Relaxed structures from a DFT study of Se at the Σ5 (310)[001] symmetric tilt grain boundary in fcc Cu

They can include metastable forms and reference structures, such as a clean host or a free molecule. Learned potentials proposed many of the starting structures, and made any amorphous part.

A periodic cell (Cu159Se), relaxed in r2SCAN with the first 24 atoms held:
160
Lattice="7.1513 5.6536 0 -7.1513 5.6536 0 0 0 23.2678" pbc="T T T"
Cu 0.894 0.896 0
Cu -4.469 4.713 0
Cu -0.894 4.713 0
Cu 2.682 4.714 0
Cu -2.682 6.549 0
Cu 0.894 6.549 0
Cu 4.47 6.549 0
Cu -0.894 10.367 0
Cu -2.681 3.13 1.147
Cu 0.894 3.131 1.147
Cu -2.682 8.784 1.147
Cu 0.894 8.784 1.147
Cu -0.894 1.404 1.563
Cu -4.469 7.059 1.563
Cu -0.894 7.058 1.563
Cu 2.682 7.058 1.563
Cu -0.894 1.404 21.704
Cu -4.469 7.059 21.704
Cu -0.894 7.058 21.704
Cu 2.682 7.058 21.704
Cu -2.681 3.13 22.12
Cu 0.894 3.131 22.12
Cu -2.682 8.784 22.12
Cu 0.894 8.784 22.12
Cu -6.257 5.356 2.091
Cu -2.681 5.357 2.097
Cu 0.895 5.355 2.091
Cu 4.47 5.355 2.095
Cu -4.469 3.693 2.7
Cu -0.895 3.693 2.701
Cu 2.681 3.696 2.697
Cu -0.891 9.35 2.697
Cu 0.893 1.954 3.282
Cu -2.681 7.608 3.279
Cu 0.895 7.607 3.282
Cu 4.469 7.603 3.283
Cu -4.471 5.929 3.817
Cu -0.892 5.93 3.816
Cu 2.68 5.931 3.819
Cu 6.261 5.929 3.821
Cu -2.682 4.233 4.377
Cu 0.892 4.239 4.375
Cu 4.471 4.241 4.376
Cu 0.896 9.89 4.378
Cu -0.893 2.539 4.961
Cu 2.682 2.542 4.955
Cu -0.893 8.197 4.955
Cu 2.683 8.191 4.962
Cu 0.889 0.834 5.52
Cu -2.68 6.484 5.507
Cu 0.9 6.492 5.519
Cu 4.471 6.495 5.525
Cu -4.465 4.798 6.079
Cu -0.895 4.801 6.076
Cu 2.686 4.811 6.08
Cu -0.896 10.46 6.081
Cu 0.891 3.111 6.642
Cu -2.684 8.779 6.626
Cu 0.897 8.765 6.645
Cu -2.678 3.097 6.65
Cu -0.893 1.408 7.228
Cu -4.509 7.056 7.192
Cu -0.853 7.06 7.193
Cu 2.685 7.065 7.231
Cu -2.678 5.33 7.778
Cu -6.251 5.372 7.789
Cu 0.889 5.377 7.788
Cu 4.47 5.395 7.798
Cu -4.46 3.691 8.343
Cu -0.897 3.687 8.341
Cu 2.645 3.745 8.335
Cu -0.857 9.396 8.336
Cu 0.87 1.963 8.909
Cu 0.918 7.625 8.912
Cu 4.471 7.609 8.934
Se -2.688 7.576 8.983
Cu 2.667 5.964 9.541
Cu 6.27 5.959 9.535
Cu -4.538 5.914 9.553
Cu -0.822 5.917 9.552
Cu -2.678 4.225 10.089
Cu 0.889 4.242 10.077
Cu 4.469 4.355 10.126
Cu 0.899 9.899 10.081
Cu -0.891 2.521 10.504
Cu 2.624 2.534 10.521
Cu -0.841 8.193 10.521
Cu 2.681 8.179 10.504
Cu 0.919 0.953 11.663
Cu -4.462 4.755 11.66
Cu -0.894 4.755 11.658
Cu 2.654 4.774 11.656
Cu 0.876 6.614 11.651
Cu 4.465 6.599 11.67
Cu -0.865 10.432 11.655
Cu -2.68 6.551 11.947
Cu -0.885 2.515 12.801
Cu 2.677 2.54 12.817
Cu -0.883 8.197 12.818
Cu 2.679 8.17 12.801
Cu -2.678 4.234 13.227
Cu 0.891 4.247 13.233
Cu 4.47 4.259 13.198
Cu 0.903 9.904 13.231
Cu 2.676 5.949 13.758
Cu 6.266 5.947 13.759
Cu -4.476 5.953 13.767
Cu -0.884 5.954 13.765
Cu 0.893 1.959 14.372
Cu -2.679 7.626 14.372
Cu 0.9 7.614 14.371
Cu 4.473 7.606 14.355
Cu -4.464 3.696 14.945
Cu -0.894 3.696 14.946
Cu 2.684 3.702 14.954
Cu -0.894 9.357 14.954
Cu -6.254 5.374 15.486
Cu -2.679 5.377 15.484
Cu 0.893 5.375 15.485
Cu 4.472 5.372 15.474
Cu -0.895 1.41 16.046
Cu -4.468 7.068 16.05
Cu -0.891 7.067 16.049
Cu 2.688 7.065 16.045
Cu -2.68 3.112 16.622
Cu 0.893 3.111 16.627
Cu -2.68 8.766 16.629
Cu 0.897 8.767 16.626
Cu -4.469 4.811 17.189
Cu -0.893 4.81 17.19
Cu 2.683 4.812 17.192
Cu -0.893 10.467 17.192
Cu 0.894 0.845 17.742
Cu -2.68 6.498 17.743
Cu 0.896 6.499 17.741
Cu 4.472 6.496 17.74
Cu -0.895 2.544 18.308
Cu 2.68 2.545 18.31
Cu -0.892 8.2 18.31
Cu 2.684 8.198 18.307
Cu -2.682 4.244 18.886
Cu 0.894 4.244 18.888
Cu 4.471 4.244 18.888
Cu 0.894 9.897 18.888
Cu -4.469 5.934 19.447
Cu -0.894 5.934 19.447
Cu 2.682 5.935 19.448
Cu 6.258 5.934 19.449
Cu 0.893 1.957 19.984
Cu -2.681 7.611 19.983
Cu 0.896 7.611 19.983
Cu 4.47 7.61 19.981
Cu -4.469 3.699 20.569
Cu -0.895 3.698 20.569
Cu 2.682 3.699 20.57
Cu -0.894 9.352 20.571
Cu -6.256 5.358 21.174
Cu -2.68 5.359 21.172
Cu 0.894 5.358 21.174
Cu 4.47 5.358 21.172

A slab (Cu160Se), relaxed in r2SCAN with the first 24 atoms held:
161
Lattice="7.1513 5.6536 0 -7.1513 5.6536 0 0 0 35.08" pbc="T T F"
Cu -0.896 1.426 16.55
Cu -4.472 7.081 16.55
Cu -0.896 7.08 16.55
Cu 2.679 7.08 16.55
Cu -2.684 3.153 16.962
Cu 0.891 3.153 16.962
Cu -2.684 8.807 16.962
Cu 0.891 8.807 16.962
Cu 0.891 0.918 18.105
Cu -4.472 4.739 18.09
Cu -0.896 4.739 18.09
Cu 2.679 4.74 18.09
Cu -2.684 6.572 18.105
Cu 0.891 6.572 18.105
Cu 4.467 6.572 18.105
Cu -0.896 10.393 18.09
Cu -2.684 3.146 19.253
Cu 0.891 3.147 19.253
Cu -2.684 8.8 19.253
Cu 0.891 8.8 19.253
Cu -0.896 1.416 19.671
Cu -4.472 7.071 19.671
Cu -0.896 7.07 19.671
Cu 2.679 7.07 19.671
Se 0.9 3.171 5.775
Cu -0.838 4.854 6.45
Cu -4.433 4.865 6.495
Cu 2.635 4.854 6.451
Cu -0.922 10.518 6.496
Cu 0.898 0.871 6.894
Cu -2.627 6.484 6.992
Cu 4.424 6.485 6.993
Cu 0.899 6.596 7.01
Cu -0.924 2.526 7.436
Cu 2.722 2.524 7.436
Cu -0.91 8.222 7.484
Cu 2.708 8.223 7.484
Cu -2.654 4.233 8.021
Cu 4.452 4.232 8.022
Cu 0.898 9.905 7.989
Cu 0.898 4.264 8.114
Cu -4.474 5.976 8.626
Cu -0.888 5.983 8.636
Cu 2.682 5.983 8.637
Cu 6.269 5.975 8.625
Cu 0.897 2.001 9.207
Cu -2.701 7.679 9.179
Cu 0.898 7.698 9.194
Cu 4.496 7.68 9.18
Cu -4.461 3.705 9.746
Cu -0.897 9.358 9.747
Cu -0.895 3.703 9.757
Cu 2.688 3.703 9.755
Cu -6.255 5.382 10.308
Cu -2.681 5.392 10.317
Cu 0.897 5.403 10.32
Cu 4.474 5.393 10.319
Cu -0.891 1.43 10.882
Cu -4.468 7.084 10.882
Cu -0.902 7.094 10.882
Cu 2.696 7.095 10.881
Cu -2.679 3.132 11.458
Cu 0.895 3.136 11.452
Cu -2.68 8.786 11.457
Cu 0.896 8.785 11.452
Cu -4.469 4.824 12.015
Cu -0.894 4.829 12.022
Cu 2.686 4.828 12.022
Cu -0.892 10.479 12.013
Cu 0.895 0.861 12.577
Cu -2.683 6.517 12.58
Cu 0.895 6.52 12.571
Cu 4.472 6.517 12.58
Cu -0.892 2.562 13.142
Cu 2.681 2.561 13.141
Cu -0.892 8.219 13.146
Cu 2.681 8.218 13.148
Cu -2.684 4.262 13.719
Cu 0.895 4.263 13.716
Cu 4.471 4.261 13.72
Cu 0.893 9.914 13.72
Cu -4.471 5.952 14.284
Cu -0.896 5.956 14.281
Cu 2.681 5.957 14.282
Cu 6.256 5.953 14.286
Cu 0.893 1.978 14.824
Cu -2.685 7.632 14.825
Cu 0.892 7.629 14.825
Cu 4.47 7.632 14.824
Cu -4.472 3.718 15.407
Cu -0.896 3.718 15.401
Cu 2.679 3.719 15.402
Cu -0.896 9.371 15.407
Cu -6.259 5.38 16.006
Cu -2.681 5.38 16.007
Cu 0.891 5.379 16.004
Cu 4.466 5.379 16.006
Cu -6.26 5.373 20.201
Cu -2.685 5.373 20.2
Cu 0.891 5.373 20.2
Cu 4.466 5.373 20.199
Cu -4.472 3.713 20.801
Cu -0.896 3.713 20.801
Cu 2.679 3.713 20.801
Cu -0.896 9.368 20.8
Cu 0.892 1.97 21.393
Cu -2.683 7.623 21.392
Cu 0.892 7.623 21.392
Cu 4.468 7.623 21.393
Cu -4.47 5.945 21.932
Cu -0.895 5.945 21.932
Cu 2.682 5.945 21.933
Cu 6.256 5.944 21.932
Cu -2.682 4.255 22.488
Cu 0.894 4.256 22.489
Cu 4.469 4.255 22.487
Cu 0.894 9.909 22.488
Cu -0.894 2.56 23.066
Cu 2.682 2.56 23.066
Cu -0.894 8.214 23.066
Cu 2.682 8.214 23.066
Cu 0.893 0.859 23.637
Cu -2.682 6.513 23.637
Cu 0.893 6.514 23.636
Cu 4.469 6.513 23.637
Cu -4.47 4.822 24.196
Cu -0.895 4.822 24.195
Cu 2.681 4.822 24.196
Cu -0.895 10.476 24.196
Cu -2.683 3.127 24.762
Cu 0.893 3.127 24.761
Cu -2.682 8.781 24.762
Cu 0.893 8.781 24.762
Cu -0.894 1.441 25.332
Cu -4.469 7.095 25.332
Cu -0.894 7.095 25.332
Cu 2.682 7.095 25.332
Cu -6.258 5.412 25.892
Cu -2.682 5.412 25.892
Cu 0.894 5.412 25.892
Cu 4.47 5.412 25.892
Cu -4.468 3.712 26.442
Cu -0.892 3.712 26.442
Cu 2.683 3.712 26.442
Cu -0.893 9.366 26.442
Cu 0.896 1.958 27.066
Cu -2.679 7.612 27.066
Cu 0.896 7.611 27.066
Cu 4.472 7.611 27.067
Cu -4.468 5.944 27.606
Cu -0.893 5.944 27.606
Cu 2.683 5.944 27.606
Cu 6.259 5.944 27.606
Cu -2.68 4.256 28.079
Cu 0.896 4.256 28.079
Cu 4.472 4.256 28.079
Cu 0.896 9.909 28.079
Cu -0.891 2.603 28.58
Cu 2.684 2.603 28.58
Cu -0.892 8.257 28.581
Cu 2.683 8.257 28.58

A slab (Cu160Se), relaxed in r2SCAN with the first 24 atoms held:
161
Lattice="7.1513 5.6536 0 -7.1513 5.6536 0 0 0 35.08" pbc="T T F"
Cu -0.896 1.426 16.55
Cu -4.472 7.081 16.55
Cu -0.896 7.08 16.55
Cu 2.679 7.08 16.55
Cu -2.684 3.153 16.962
Cu 0.891 3.153 16.962
Cu -2.684 8.807 16.962
Cu 0.891 8.807 16.962
Cu 0.891 0.918 18.105
Cu -4.472 4.739 18.09
Cu -0.896 4.739 18.09
Cu 2.679 4.74 18.09
Cu -2.684 6.572 18.105
Cu 0.891 6.572 18.105
Cu 4.467 6.572 18.105
Cu -0.896 10.393 18.09
Cu -2.684 3.146 19.253
Cu 0.891 3.147 19.253
Cu -2.684 8.8 19.253
Cu 0.891 8.8 19.253
Cu -0.896 1.416 19.671
Cu -4.472 7.071 19.671
Cu -0.896 7.07 19.671
Cu 2.679 7.07 19.671
Cu -4.466 4.875 6.495
Cu -0.89 4.875 6.496
Cu 2.686 4.874 6.496
Cu -0.889 10.528 6.497
Cu 0.898 0.875 7
Cu -2.677 6.528 7
Cu 0.899 6.528 7
Cu 4.474 6.528 7
Cu -0.89 2.561 7.476
Cu 2.686 2.561 7.477
Cu -0.889 8.215 7.476
Cu 2.686 8.215 7.476
Cu -2.678 4.228 8.011
Cu 0.898 4.228 8.012
Cu 4.474 4.228 8.012
Cu 0.899 9.881 8.011
Cu -4.466 5.982 8.635
Cu -0.89 5.982 8.635
Cu 2.686 5.982 8.635
Cu 6.261 5.982 8.636
Cu 0.897 2.029 9.193
Cu -2.679 7.682 9.193
Cu 0.897 7.682 9.193
Cu 4.473 7.682 9.192
Cu -4.467 3.711 9.75
Cu -0.892 3.711 9.749
Cu -0.891 9.364 9.749
Cu 2.684 3.71 9.751
Cu -6.255 5.393 10.311
Cu -2.679 5.393 10.311
Cu 0.896 5.393 10.312
Cu 4.472 5.393 10.312
Cu -0.892 1.437 10.883
Cu -4.467 7.09 10.883
Cu -0.892 7.091 10.883
Cu 2.684 7.091 10.883
Cu -2.68 3.133 11.453
Cu 0.895 3.133 11.454
Cu -2.68 8.787 11.453
Cu 0.896 8.787 11.453
Cu -4.468 4.827 12.017
Cu -0.892 4.828 12.017
Cu 2.684 4.828 12.017
Cu -0.892 10.481 12.017
Cu 0.895 0.863 12.577
Cu -2.681 6.516 12.577
Cu 0.895 6.516 12.578
Cu 4.471 6.516 12.578
Cu -0.894 2.562 13.145
Cu 2.682 2.563 13.143
Cu -0.893 8.216 13.144
Cu 2.683 8.216 13.144
Cu -2.682 4.261 13.718
Cu 0.893 4.261 13.718
Cu 4.469 4.261 13.718
Cu 0.894 9.914 13.718
Cu -4.471 5.955 14.284
Cu -0.896 5.954 14.284
Cu 2.68 5.954 14.285
Cu 6.256 5.954 14.284
Cu 0.892 1.977 14.824
Cu -2.684 7.631 14.824
Cu 0.892 7.63 14.825
Cu 4.467 7.631 14.825
Cu -4.472 3.718 15.403
Cu -0.896 3.718 15.404
Cu 2.68 3.718 15.405
Cu -0.896 9.37 15.402
Cu -6.259 5.379 16.004
Cu -2.684 5.379 16.006
Cu 0.892 5.379 16.005
Cu 4.468 5.379 16.005
Cu -6.26 5.373 20.197
Cu -2.685 5.373 20.198
Cu 0.891 5.373 20.201
Cu 4.468 5.373 20.2
Cu -4.472 3.708 20.805
Cu -0.896 3.713 20.802
Cu 2.68 3.713 20.802
Cu -0.897 9.366 20.802
Cu 0.892 1.969 21.392
Cu -2.683 7.623 21.392
Cu 0.893 7.625 21.396
Cu 4.468 7.624 21.395
Cu -4.47 5.942 21.931
Cu -0.894 5.946 21.933
Cu 2.682 5.947 21.936
Cu 6.256 5.945 21.934
Cu -2.682 4.258 22.481
Cu 0.896 4.255 22.488
Cu 4.466 4.255 22.489
Cu 0.894 9.912 22.483
Cu -0.894 2.561 23.067
Cu 2.681 2.558 23.068
Cu -0.894 8.215 23.067
Cu 2.682 8.213 23.082
Cu 0.895 0.861 23.639
Cu -2.684 6.515 23.637
Cu 0.897 6.511 23.639
Cu 4.466 6.512 23.639
Cu -4.469 4.823 24.197
Cu -0.889 4.822 24.193
Cu 2.681 4.821 24.2
Cu -0.899 10.475 24.192
Cu -2.677 3.132 24.756
Cu 0.895 3.128 24.764
Cu -2.683 8.781 24.765
Cu 0.889 8.785 24.755
Cu -0.899 1.44 25.323
Cu -4.469 7.093 25.341
Cu -0.888 7.093 25.323
Cu 2.683 7.075 25.358
Cu -6.263 5.402 25.878
Cu -2.675 5.402 25.878
Cu 0.906 5.399 25.909
Cu 4.459 5.398 25.909
Cu -4.468 3.713 26.435
Cu 2.683 3.696 26.439
Cu -0.862 3.714 26.456
Cu -0.922 9.367 26.454
Cu 0.903 7.632 27.04
Cu 4.465 7.633 27.04
Cu 0.897 1.954 27.057
Cu -2.68 7.606 27.056
Cu -4.469 5.938 27.59
Cu -0.892 5.954 27.577
Cu 6.26 5.954 27.577
Cu 2.683 5.991 27.665
Cu -2.66 4.271 28.072
Cu 0.876 9.922 28.071
Cu 0.851 4.26 28.17
Cu 4.519 4.258 28.17
Cu 2.686 2.512 28.629
Cu -0.922 2.57 28.577
Cu -0.862 8.222 28.576
Cu 2.684 8.319 28.588
Se 2.687 4.633 29.679

A slab (Cu159Se), relaxed in r2SCAN with the first 24 atoms held:
160
Lattice="7.1513 5.6536 0 -7.1513 5.6536 0 0 0 35.08" pbc="T T F"
Cu -0.896 1.426 16.55
Cu -4.472 7.081 16.55
Cu -0.896 7.08 16.55
Cu 2.679 7.08 16.55
Cu -2.684 3.153 16.962
Cu 0.891 3.153 16.962
Cu -2.684 8.807 16.962
Cu 0.891 8.807 16.962
Cu 0.891 0.918 18.105
Cu -4.472 4.739 18.09
Cu -0.896 4.739 18.09
Cu 2.679 4.74 18.09
Cu -2.684 6.572 18.105
Cu 0.891 6.572 18.105
Cu 4.467 6.572 18.105
Cu -0.896 10.393 18.09
Cu -2.684 3.146 19.253
Cu 0.891 3.147 19.253
Cu -2.684 8.8 19.253
Cu 0.891 8.8 19.253
Cu -0.896 1.416 19.671
Cu -4.472 7.071 19.671
Cu -0.896 7.07 19.671
Cu 2.679 7.07 19.671
Se 2.686 6.925 5.423
Cu -0.893 4.843 6.519
Cu 2.686 4.793 6.462
Cu -0.89 10.496 6.521
Cu 0.852 6.55 6.918
Cu 4.518 6.549 6.918
Cu 0.869 0.889 7.032
Cu -2.651 6.544 7.031
Cu 2.683 8.267 7.448
Cu -0.892 2.583 7.513
Cu 2.684 2.555 7.512
Cu -0.89 8.236 7.513
Cu 0.909 4.23 8.041
Cu 4.461 4.228 8.041
Cu -2.691 4.261 8.039
Cu 0.908 9.914 8.04
Cu -4.467 5.936 8.572
Cu -0.861 5.986 8.625
Cu 6.229 5.986 8.626
Cu 2.685 5.97 8.651
Cu 0.904 2.01 9.206
Cu -2.687 7.663 9.206
Cu 0.905 7.678 9.18
Cu 4.464 7.679 9.18
Cu -4.468 3.699 9.71
Cu -0.89 3.71 9.765
Cu 2.684 3.714 9.757
Cu -0.895 9.363 9.765
Cu -6.254 5.395 10.313
Cu -2.682 5.396 10.312
Cu 0.895 5.403 10.317
Cu 4.471 5.404 10.316
Cu -0.892 1.438 10.885
Cu -4.467 7.084 10.878
Cu -0.891 7.091 10.884
Cu 2.683 7.098 10.886
Cu -2.685 3.134 11.452
Cu 0.9 3.134 11.451
Cu -2.686 8.788 11.452
Cu 0.899 8.787 11.452
Cu -4.469 4.823 11.999
Cu -0.893 4.83 12.016
Cu 2.682 4.832 12.021
Cu -0.892 10.484 12.017
Cu 0.896 0.864 12.58
Cu -2.682 6.517 12.581
Cu 0.894 6.52 12.581
Cu 4.47 6.52 12.58
Cu -0.893 2.564 13.141
Cu 2.682 2.561 13.145
Cu -0.895 8.218 13.141
Cu 2.682 8.219 13.145
Cu -2.683 4.261 13.718
Cu 0.892 4.262 13.719
Cu 4.469 4.261 13.718
Cu 0.894 9.915 13.716
Cu -4.471 5.95 14.279
Cu -0.896 5.954 14.284
Cu 2.68 5.956 14.285
Cu 6.256 5.954 14.284
Cu 0.892 1.978 14.826
Cu -2.684 7.631 14.825
Cu 0.89 7.631 14.825
Cu 4.47 7.631 14.826
Cu -4.472 3.717 15.403
Cu -0.896 3.718 15.404
Cu 2.679 3.718 15.403
Cu -0.896 9.371 15.404
Cu -6.259 5.38 16.007
Cu -2.684 5.38 16.006
Cu 0.892 5.379 16.006
Cu 4.468 5.38 16.006
Cu -6.261 5.373 20.199
Cu -2.685 5.373 20.199
Cu 0.891 5.373 20.199
Cu 4.467 5.373 20.199
Cu -4.473 3.714 20.8
Cu -0.896 3.714 20.801
Cu 2.679 3.714 20.801
Cu -0.897 9.367 20.802
Cu 0.892 1.97 21.392
Cu -2.683 7.624 21.392
Cu 0.892 7.623 21.393
Cu 4.468 7.623 21.392
Cu -4.47 5.945 21.931
Cu -0.895 5.944 21.932
Cu 2.681 5.945 21.934
Cu 6.257 5.945 21.932
Cu -2.682 4.256 22.488
Cu 0.894 4.256 22.489
Cu 4.469 4.256 22.489
Cu 0.893 9.909 22.488
Cu -0.894 2.561 23.066
Cu 2.682 2.561 23.067
Cu -0.894 8.214 23.066
Cu 2.682 8.215 23.066
Cu 0.893 0.861 23.636
Cu -2.683 6.514 23.637
Cu 0.893 6.514 23.637
Cu 4.469 6.514 23.637
Cu -4.471 4.824 24.195
Cu -0.895 4.823 24.197
Cu 2.681 4.823 24.197
Cu -0.895 10.477 24.196
Cu -2.682 3.128 24.762
Cu 0.893 3.128 24.763
Cu -2.682 8.782 24.763
Cu 0.893 8.782 24.763
Cu -0.894 1.443 25.333
Cu -4.47 7.096 25.333
Cu -0.894 7.096 25.333
Cu 2.682 7.096 25.332
Cu -6.258 5.414 25.893
Cu -2.682 5.414 25.893
Cu 0.893 5.413 25.893
Cu 4.47 5.413 25.893
Cu -4.468 3.714 26.442
Cu -0.893 3.714 26.444
Cu 2.683 3.714 26.444
Cu -0.893 9.368 26.443
Cu 0.896 1.96 27.068
Cu -2.68 7.614 27.068
Cu 0.896 7.613 27.067
Cu 4.472 7.613 27.067
Cu -4.469 5.947 27.607
Cu -0.893 5.946 27.607
Cu 2.683 5.946 27.607
Cu 6.259 5.946 27.608
Cu -2.68 4.258 28.08
Cu 0.896 4.258 28.081
Cu 4.472 4.258 28.081
Cu 0.896 9.912 28.08
Cu -0.892 2.605 28.583
Cu 2.683 2.605 28.583
Cu -0.892 8.259 28.582
Cu 2.684 8.258 28.581

A slab (Cu159Se), relaxed in r2SCAN with the first 24 atoms held:
160
Lattice="7.1513 5.6536 0 -7.1513 5.6536 0 0 0 35.08" pbc="T T F"
Cu -0.896 1.426 16.55
Cu -4.472 7.081 16.55
Cu -0.896 7.08 16.55
Cu 2.679 7.08 16.55
Cu -2.684 3.153 16.962
Cu 0.891 3.153 16.962
Cu -2.684 8.807 16.962
Cu 0.891 8.807 16.962
Cu 0.891 0.918 18.105
Cu -4.472 4.739 18.09
Cu -0.896 4.739 18.09
Cu 2.679 4.74 18.09
Cu -2.684 6.572 18.105
Cu 0.891 6.572 18.105
Cu 4.467 6.572 18.105
Cu -0.896 10.393 18.09
Cu -2.684 3.146 19.253
Cu 0.891 3.147 19.253
Cu -2.684 8.8 19.253
Cu 0.891 8.8 19.253
Cu -0.896 1.416 19.671
Cu -4.472 7.071 19.671
Cu -0.896 7.07 19.671
Cu 2.679 7.07 19.671
Se -0.888 6.903 5.4
Cu -0.889 4.781 6.449
Cu -4.496 4.839 6.5
Cu 2.715 4.839 6.501
Cu -0.89 10.59 6.487
Cu -2.724 6.531 6.907
Cu 0.945 6.531 6.908
Cu 0.919 0.888 7.006
Cu 4.452 6.541 7.008
Cu -0.891 8.261 7.416
Cu -0.891 2.555 7.493
Cu 2.686 2.571 7.504
Cu 2.685 8.225 7.505
Cu -2.678 4.223 8.022
Cu 0.897 4.223 8.022
Cu 4.48 4.248 8.036
Cu 0.891 9.903 8.036
Cu -4.436 5.984 8.62
Cu -0.891 5.966 8.637
Cu 2.654 5.983 8.622
Cu 6.26 5.982 8.641
Cu 0.903 2.018 9.206
Cu -2.667 7.669 9.175
Cu 0.886 7.669 9.175
Cu 4.466 7.671 9.206
Cu -0.892 3.708 9.741
Cu -0.891 9.345 9.723
Cu -4.473 3.71 9.759
Cu 2.69 3.709 9.758
Cu -6.25 5.398 10.316
Cu -2.679 5.394 10.309
Cu 0.895 5.394 10.308
Cu 4.467 5.398 10.317
Cu -0.891 1.437 10.881
Cu -4.462 7.09 10.886
Cu -0.892 7.09 10.879
Cu 2.679 7.09 10.887
Cu 0.891 8.785 11.45
Cu -2.68 3.135 11.451
Cu 0.895 3.135 11.452
Cu -2.676 8.785 11.451
Cu -4.468 4.829 12.017
Cu -0.893 4.825 12.015
Cu 2.683 4.83 12.017
Cu -0.893 10.481 12.002
Cu 0.895 0.865 12.584
Cu -2.679 6.516 12.577
Cu 0.892 6.515 12.576
Cu 4.47 6.519 12.582
Cu -0.894 2.56 13.142
Cu 2.683 2.563 13.142
Cu -0.893 8.218 13.139
Cu 2.681 8.216 13.142
Cu -2.684 4.26 13.719
Cu 0.894 4.261 13.718
Cu 4.47 4.262 13.714
Cu 0.893 9.915 13.716
Cu -4.47 5.954 14.285
Cu -0.895 5.955 14.283
Cu 2.679 5.954 14.285
Cu 6.256 5.951 14.282
Cu 0.892 1.978 14.825
Cu -2.684 7.63 14.823
Cu 0.893 7.63 14.823
Cu 4.467 7.631 14.827
Cu -4.472 3.717 15.404
Cu -0.896 3.717 15.4
Cu 2.68 3.717 15.404
Cu -0.896 9.369 15.4
Cu -6.259 5.379 16.006
Cu -2.682 5.379 16.006
Cu 0.891 5.379 16.007
Cu 4.468 5.379 16.006
Cu -6.261 5.373 20.2
Cu -2.686 5.373 20.198
Cu 0.894 5.373 20.198
Cu 4.467 5.373 20.199
Cu -4.473 3.713 20.802
Cu -0.896 3.715 20.8
Cu 2.68 3.713 20.804
Cu -0.896 9.365 20.805
Cu 0.892 1.971 21.394
Cu -2.683 7.623 21.392
Cu 0.893 7.623 21.392
Cu 4.469 7.624 21.393
Cu -4.471 5.946 21.933
Cu -0.894 5.945 21.929
Cu 2.683 5.945 21.934
Cu 6.258 5.944 21.933
Cu -2.684 4.259 22.487
Cu 0.895 4.259 22.487
Cu 4.471 4.256 22.491
Cu 0.893 9.909 22.491
Cu -0.894 2.565 23.063
Cu 2.684 2.561 23.067
Cu -0.894 8.212 23.071
Cu 2.68 8.215 23.068
Cu 0.892 0.86 23.638
Cu -2.68 6.516 23.637
Cu 0.891 6.516 23.636
Cu 4.47 6.514 23.638
Cu -4.472 4.825 24.199
Cu -0.895 4.828 24.193
Cu 2.683 4.825 24.199
Cu -0.895 10.471 24.201
Cu -2.685 3.134 24.759
Cu 0.895 3.134 24.759
Cu -2.676 8.783 24.767
Cu 0.886 8.783 24.767
Cu -0.894 1.444 25.32
Cu -4.471 7.098 25.331
Cu -0.894 7.107 25.346
Cu 2.683 7.098 25.331
Cu -6.265 5.408 25.891
Cu -2.683 5.421 25.891
Cu 0.896 5.421 25.891
Cu 4.478 5.408 25.891
Cu -4.469 3.715 26.441
Cu -0.892 3.703 26.433
Cu 2.683 3.715 26.441
Cu -0.893 9.332 26.509
Cu 0.89 1.956 27.055
Cu -2.649 7.635 27.075
Cu 0.865 7.635 27.074
Cu 4.477 7.61 27.055
Cu -0.893 5.932 27.558
Cu 6.259 5.94 27.589
Cu -4.446 5.962 27.6
Cu 2.661 5.962 27.6
Cu -2.671 4.258 28.073
Cu 0.887 4.258 28.073
Cu 4.452 4.278 28.057
Cu 0.914 9.931 28.057
Cu -0.892 2.597 28.576
Cu 2.667 2.608 28.563
Cu 2.7 8.261 28.564
